Relaxed point defects in Cd4SeTe3 (I-42m)

Each is one defect in a periodic cell, named by the atoms that it adds and removes. Nearby atoms may have rearranged, and its site needn't be the most stable one. Unless it was free, the lattice is the bulk crystal's, which may come from another functional.

Cd in place of one Te atom (Cd25Se6Te17, charge -4), relaxed in r2SCAN+rVV10:
48
Lattice="3.2076 -9.6228 -6.4047 3.2076 9.6228 -6.4047 9.6228 -3.2076 6.4047" pbc="T T T"
Te 6.531 -3.08 -9.538
Cd 4.757 -4.594 -7.97
Cd 5.718 -0.697 -7.571
Cd 8.452 -1.05 -7.207
Cd 5.336 2.039 -7.229
Te 6.38 -6.39 -6.41
Se 9.685 -3.329 -6.388
Se 15.941 -3.247 -6.391
Se 3.288 -3.068 -6.356
Te 12.726 -0.02 -6.424
Te 6.4 6.304 -6.436
Se 9.512 2.995 -6.332
Cd 7.186 0.812 -5.477
Cd 4.696 -8.11 -4.859
Cd 5.222 -1.222 -4.866
Cd 14.398 -4.798 -4.774
Cd 8.066 -4.718 -4.821
Cd 11.062 -1.718 -4.742
Cd 4.7 4.693 -4.709
Te 9.431 0.128 -3.36
Te 6.53 3.016 -3.356
Te 6.466 -9.671 -3.328
Te 3.13 -6.367 -3.323
Te 12.795 3.155 -3.252
Te 9.675 -6.393 -3.186
Te 6.389 -3.26 -3.11
Te 12.954 -3.015 -3.14
Te 3.16 -0.056 -3.1
Cd 7.847 4.772 -1.653
Cd 7.877 -7.91 -1.608
Cd 11.442 -4.801 -1.6
Cd 8.069 -1.549 -1.616
Cd 11.201 1.41 -1.648
Cd 4.883 1.616 -1.595
Cd 11.212 -11.311 -1.547
Cd 4.928 -5.071 -1.547
Cd 1.456 -1.606 -1.508
Se 6.462 -0.005 -0.073
Te 9.662 -3.231 0.02
Te 9.618 3.194 -0.046
Se 12.711 0.083 0.07
Cd 11.309 -7.891 1.358
Cd 7.886 -5 1.401
Cd 4.9 -1.572 1.416
Cd 7.955 1.526 1.517
Cd 11.328 -1.558 1.615
Te 6.406 -3.267 3.134
Te 9.61 0.015 3.256

Cd in place of one Te atom (Cd25Se6Te17, charge -1, atomic moments summing to 0.5 μB), relaxed in r2SCAN+rVV10:
48
Lattice="3.2076 -9.6228 -6.4047 3.2076 9.6228 -6.4047 9.6228 -3.2076 6.4047" pbc="T T T"
Te 6.353 3.142 -9.579
Te 6.616 -2.96 -9.303
Cd 4.79 -4.674 -8.031
Cd 4.612 1.847 -7.693
Cd 8.423 -1.221 -7.401
Te 6.398 -6.46 -6.497
Se 9.678 -3.366 -6.456
Se 15.976 -3.225 -6.394
Cd 6.032 -0.098 -6.435
Te 12.68 -0.073 -6.429
Te 6.371 6.369 -6.393
Cd 8.401 1.151 -5.582
Cd 4.497 -1.798 -5.023
Cd 4.709 -8.087 -4.894
Cd 7.997 -4.744 -4.916
Cd 11.12 -1.841 -4.809
Cd 14.58 -4.797 -4.724
Cd 4.764 4.816 -4.596
Te 6.567 2.93 -3.512
Te 6.435 -9.619 -3.277
Te 9.647 -6.373 -3.311
Te 6.316 -3.189 -3.286
Te 3.151 -0.056 -3.207
Te 9.609 -0.02 -3.241
Te 12.812 3.178 -3.199
Te 9.587 6.394 -3.235
Te 12.912 -3.163 -3.128
Cd 7.995 -7.902 -1.677
Cd 4.924 1.559 -1.693
Cd 7.893 4.685 -1.733
Cd 4.846 -4.889 -1.592
Cd 11.298 -4.866 -1.595
Cd 7.905 -1.559 -1.623
Cd 11.233 -11.304 -1.537
Cd 1.495 -1.55 -1.509
Cd 11.209 1.556 -1.547
Se 12.63 -6.609 -0.083
Se 6.507 -6.352 -0.103
Se 6.405 0.004 -0.067
Te 9.615 -3.189 -0.045
Te 9.631 3.272 0.033
Se 12.718 0.216 0.187
Cd 7.981 -4.868 1.54
Cd 4.878 -1.546 1.468
Cd 7.962 1.511 1.479
Cd 11.176 -8.099 1.551
Cd 11.263 -1.536 1.567
Te 9.585 0.007 3.221

Cd in place of one Te atom (Cd25Se6Te17, charge -3, atomic moments summing to 0.5 μB), relaxed in r2SCAN+rVV10:
48
Lattice="3.2076 -9.6228 -6.4047 3.2076 9.6228 -6.4047 9.6228 -3.2076 6.4047" pbc="T T T"
Te 6.34 3.189 -9.683
Te 6.566 -2.949 -9.353
Cd 4.759 -4.637 -8.031
Cd 8.585 -1.118 -7.163
Cd 5.881 -0.6 -7.055
Cd 5.256 2.094 -7.148
Te 6.382 -6.429 -6.474
Se 15.958 -3.253 -6.395
Te 12.645 -0.129 -6.444
Te 6.381 6.322 -6.41
Se 9.774 -3.359 -6.304
Cd 7.69 1.305 -5.839
Cd 4.637 -1.722 -4.995
Cd 4.717 -8.107 -4.888
Cd 8.019 -4.742 -4.88
Cd 14.459 -4.762 -4.702
Cd 11.155 -1.802 -4.595
Cd 4.672 4.811 -4.592
Te 9.443 0.14 -3.429
Te 6.535 3.021 -3.405
Te 6.442 -9.697 -3.328
Te 9.589 6.358 -3.262
Te 9.658 -6.388 -3.25
Te 6.362 -3.184 -3.221
Te 3.159 -0.073 -3.159
Te 12.768 3.153 -3.226
Te 13.083 -3.014 -2.959
Cd 7.931 -7.956 -1.68
Cd 8.035 -1.493 -1.672
Cd 11.223 -11.335 -1.551
Cd 4.872 -4.94 -1.633
Cd 11.4 -4.812 -1.643
Cd 11.151 1.426 -1.625
Cd 4.915 1.58 -1.65
Cd 7.871 4.727 -1.639
Cd 1.467 -1.604 -1.51
Se 12.632 -6.566 -0.053
Se 6.427 -6.452 -0.091
Te 9.639 -3.201 -0.059
Se 6.46 0.004 -0.085
Te 9.66 3.232 0.014
Se 12.712 0.184 0.146
Cd 4.914 -1.561 1.409
Cd 11.133 -8.086 1.466
Cd 7.941 -4.917 1.456
Cd 7.97 1.529 1.5
Cd 11.31 -1.564 1.558
Te 9.597 -0.022 3.222

One interstitial Cd atom (Cd65Se16Te48, charge +2), relaxed in r2SCAN+rVV10:
129
Lattice="0 -12.8304 -12.8093 -12.8304 0 -12.8093 12.8304 0 -12.8093" pbc="T T T"
Cd -1.676 -11.125 -33.58
Te -0.036 -12.806 -31.997
Se 3.199 -9.608 -32.013
Cd -4.74 -11.155 -30.477
Cd 1.671 -11.129 -30.454
Cd -1.673 -8.091 -30.515
Te -3.218 -12.827 -28.818
Te 3.195 -12.817 -28.81
Te -0.033 -9.609 -28.809
Cd -1.515 -4.893 -27.362
Cd -7.948 -11.294 -27.157
Cd -1.532 -11.329 -27.163
Cd 4.853 -11.261 -27.16
Cd -4.912 -7.961 -27.182
Cd 1.585 -7.994 -27.207
Te -3.248 -9.653 -25.656
Se -6.415 -12.825 -25.62
Se 6.384 -12.793 -25.591
Te 3.195 -9.603 -25.578
Se -0.015 -6.392 -25.58
Cd -11.301 -11.258 -24.068
Cd -4.885 -11.325 -24.055
Cd 1.532 -11.326 -24.07
Cd 7.951 -11.256 -24.075
Cd -1.568 -8.135 -24.051
Cd -7.982 -7.94 -24.069
Cd 4.918 -7.942 -24.068
Cd -5.027 -4.871 -24.09
Cd -1.537 -1.385 -24.082
Cd -1.596 -4.808 -24.008
Cd 1.729 -4.843 -24.047
Te -9.614 -12.809 -22.434
Te 3.205 -12.828 -22.408
Te 9.594 -12.812 -22.403
Te 0.026 -9.653 -22.378
Te -6.424 -9.621 -22.435
Te 6.416 -9.617 -22.406
Te -3.27 -6.439 -22.382
Te 3.245 -6.437 -22.375
Te 0.035 -3.141 -22.377
Cd 4.742 -11.155 -20.758
Cd -11.163 -8.08 -20.756
Cd 8.095 -8.077 -20.762
Cd -8.113 -4.737 -20.774
Cd -1.682 -11.192 -20.748
Cd -8.095 -11.139 -20.736
Cd 1.688 -8.101 -20.732
Cd 4.78 -4.724 -20.745
Cd -4.758 -1.654 -20.736
Cd -4.887 -8.227 -20.584
Cd -1.673 -4.738 -20.617
Cd 1.819 -1.514 -20.585
Te -6.416 -12.824 -19.213
Te 0.012 -12.828 -19.213
Te 6.409 -12.821 -19.208
Se -3.18 -9.639 -19.186
Se 3.217 -9.627 -19.208
Se 9.613 -9.624 -19.222
Te -6.432 -6.376 -19.189
Te 0.018 -6.429 -19.193
Te 6.418 -6.418 -19.21
Se -3.229 -3.183 -19.195
Se 3.228 -3.224 -19.185
Cd 1.678 -11.152 -17.664
Cd 4.741 -8.085 -17.665
Cd -11.148 -4.739 -17.708
Cd 8.091 -4.725 -17.704
Cd -8.088 -1.672 -17.668
Cd -4.76 -11.153 -17.647
Cd -8.109 -8.082 -17.645
Cd -1.673 -8.082 -17.628
Cd -4.733 -4.731 -17.627
Cd 1.67 -4.733 -17.631
Cd -1.68 -1.679 -17.628
Cd 4.745 -1.648 -17.645
Te 9.585 -6.444 -16.05
Te -3.168 -12.816 -16.015
Te 3.221 -12.819 -16.021
Te -6.421 -9.605 -16.001
Te 0.018 -9.613 -16.012
Te 6.406 -9.631 -16.022
Te -9.63 -6.378 -16.001
Te -3.204 -6.41 -16
Te 3.206 -6.421 -16.014
Te -6.415 -3.192 -16.008
Te -0.003 -3.206 -16
Te 6.413 -3.23 -16.011
Cd 7.789 -1.355 -14.494
Cd -7.912 -4.879 -14.353
Cd -11.28 -1.499 -14.369
Cd -1.526 -11.248 -14.344
Cd -4.877 -7.936 -14.343
Cd 1.532 -7.935 -14.338
Cd -1.535 -4.876 -14.336
Cd 4.842 -4.876 -14.348
Cd -4.876 -1.534 -14.339
Cd 1.526 -1.532 -14.345
Te 9.608 -3.185 -12.879
Se 0.023 -12.799 -12.832
Te -3.205 -9.606 -12.807
Te 3.21 -9.621 -12.815
Se -6.405 -6.404 -12.802
Se -0.001 -6.409 -12.806
Se 6.387 -6.434 -12.837
Te -9.587 -3.163 -12.845
Te -3.207 -3.204 -12.807
Te 3.194 -3.205 -12.808
Se -0.007 -0.005 -12.802
Cd -1.534 -7.929 -11.259
Cd -4.867 -4.875 -11.258
Cd 1.52 -4.877 -11.259
Cd -1.536 -1.544 -11.259
Cd 4.846 -1.53 -11.269
Cd -7.914 -1.523 -11.246
Te -0.002 -9.607 -9.607
Te -3.207 -6.41 -9.606
Te 3.195 -6.411 -9.608
Te -6.405 -3.204 -9.607
Te -0.002 -3.205 -9.607
Te 6.4 -3.173 -9.597
Te -3.206 -0.007 -9.607
Cd -1.673 -4.738 -7.962
Cd 1.668 -1.679 -7.956
Cd -4.744 -1.667 -7.948
Te -0.004 -6.408 -6.412
Se -3.206 -3.202 -6.422
Se 3.216 -3.197 -6.416
Cd -1.678 -1.671 -4.897
Te 0.038 -3.166 -3.242

One Cd vacancy (Cd63Se16Te48, charge -2), relaxed in r2SCAN+rVV10:
127
Lattice="0 -12.8304 -12.8093 -12.8304 0 -12.8093 12.8304 0 -12.8093" pbc="T T T"
Te -3.169 -12.825 -35.221
Cd -1.568 -11.036 -33.669
Se -3.193 -9.633 -32.044
Cd 1.668 -11.165 -30.535
Cd -4.739 -11.142 -30.478
Cd -1.673 -8.088 -30.496
Te -9.632 -12.828 -28.775
Te 3.204 -12.827 -28.834
Te -6.437 -9.647 -28.807
Te 0.005 -9.63 -28.836
Cd -1.541 -11.293 -27.172
Cd 4.888 -11.303 -27.172
Cd -4.897 -7.955 -27.176
Cd 1.529 -7.946 -27.174
Cd -1.537 -4.867 -27.166
Cd -8.063 -11.187 -27.046
Se -6.459 -12.819 -25.61
Se 6.425 -12.828 -25.62
Te -3.215 -9.627 -25.618
Te 3.209 -9.623 -25.622
Se 0.003 -6.41 -25.622
Te -3.196 -3.197 -25.606
Se -12.706 -12.709 -25.483
Te -9.776 -9.765 -25.399
Cd -8.013 -8.012 -24.183
Cd -4.934 -11.287 -24.065
Cd 1.532 -11.299 -24.074
Cd 7.998 -11.3 -24.073
Cd -1.54 -7.943 -24.079
Cd 4.889 -7.943 -24.066
Cd -4.879 -4.879 -24.078
Cd 1.532 -4.839 -24.077
Cd -1.453 -1.455 -24.148
Te -9.858 -12.614 -22.617
Te -12.613 -9.864 -22.615
Te -3.218 -12.827 -22.424
Te -6.455 -9.616 -22.413
Te -0.002 -9.622 -22.417
Te 6.424 -9.627 -22.42
Te -9.616 -6.455 -22.411
Te -3.208 -6.415 -22.412
Te 3.205 -6.408 -22.42
Te -6.414 -3.208 -22.412
Te 0.007 -3.176 -22.416
Cd -8.196 -11.271 -20.866
Cd -11.269 -8.199 -20.866
Cd 1.793 -1.568 -20.868
Cd -1.682 -11.164 -20.752
Cd -4.762 -8.111 -20.771
Cd 8.11 -8.081 -20.765
Cd -8.11 -4.762 -20.771
Cd -1.652 -4.719 -20.773
Cd 4.75 -4.722 -20.766
Cd -4.718 -1.652 -20.773
Cd 4.746 -11.15 -20.749
Cd 1.68 -8.085 -20.75
Se -9.628 -9.631 -19.259
Te -0.002 -0.005 -19.261
Te -6.433 -12.814 -19.243
Te 0.001 -12.828 -19.207
Se -3.202 -9.617 -19.209
Se 3.203 -9.627 -19.202
Te -12.814 -6.436 -19.243
Te -6.415 -6.416 -19.212
Te -0.002 -6.416 -19.211
Te 6.415 -6.416 -19.222
Se -9.617 -3.204 -19.209
Se -3.207 -3.208 -19.214
Se 3.199 -3.189 -19.24
Te -6.416 -0.003 -19.211
Cd -4.748 -11.164 -17.672
Cd -8.116 -8.118 -17.703
Cd 4.745 -8.086 -17.651
Cd -11.164 -4.751 -17.674
Cd -4.74 -4.74 -17.66
Cd 1.687 -4.731 -17.675
Cd 8.089 -4.741 -17.672
Cd -1.652 -1.652 -17.691
Cd 4.743 -1.672 -17.688
Cd 1.671 -11.156 -17.615
Cd -1.646 -8.113 -17.633
Cd -8.114 -1.647 -17.634
Te -3.197 -12.817 -16.01
Te -6.418 -9.615 -16.016
Te 0.004 -9.628 -15.962
Te -9.613 -6.419 -16.018
Te -3.202 -6.416 -16.006
Te 3.186 -6.429 -16.004
Te 9.624 -6.418 -16.017
Te -12.819 -3.202 -16.011
Te -6.417 -3.202 -16.006
Te -0.006 -3.214 -16.012
Te 6.415 -3.204 -16.018
Te -3.215 -0.007 -16.013
Cd 4.878 -4.894 -14.365
Cd 1.538 -1.54 -14.362
Cd 7.966 -1.535 -14.357
Cd -1.454 -11.399 -14.266
Cd -4.856 -7.972 -14.327
Cd -7.97 -4.858 -14.329
Cd -1.506 -4.914 -14.323
Cd -11.401 -1.458 -14.269
Cd -4.917 -1.504 -14.324
Cd 1.644 -8.045 -14.242
Te -3.169 -9.627 -12.805
Se 0.011 -6.452 -12.797
Se -6.412 -6.414 -12.815
Se 6.417 -6.413 -12.814
Te -9.627 -3.174 -12.808
Te -3.21 -3.208 -12.821
Te 3.205 -3.214 -12.808
Se -0.003 -0.003 -12.815
Cd 1.545 -4.929 -11.251
Cd -1.543 -1.541 -11.26
Cd 4.889 -1.538 -11.268
Cd -4.879 -4.881 -11.25
Cd -8.071 -1.409 -11.152
Cd -1.403 -8.071 -11.149
Te -3.178 -6.441 -9.639
Te -6.438 -3.18 -9.639
Te 0.002 -3.215 -9.613
Te 3.208 -0.001 -9.607
Cd -1.679 -4.762 -7.954
Cd -4.762 -1.679 -7.955
Cd 1.667 -1.681 -7.941
Se -3.209 -3.21 -6.417
Cd -1.68 -1.681 -4.848
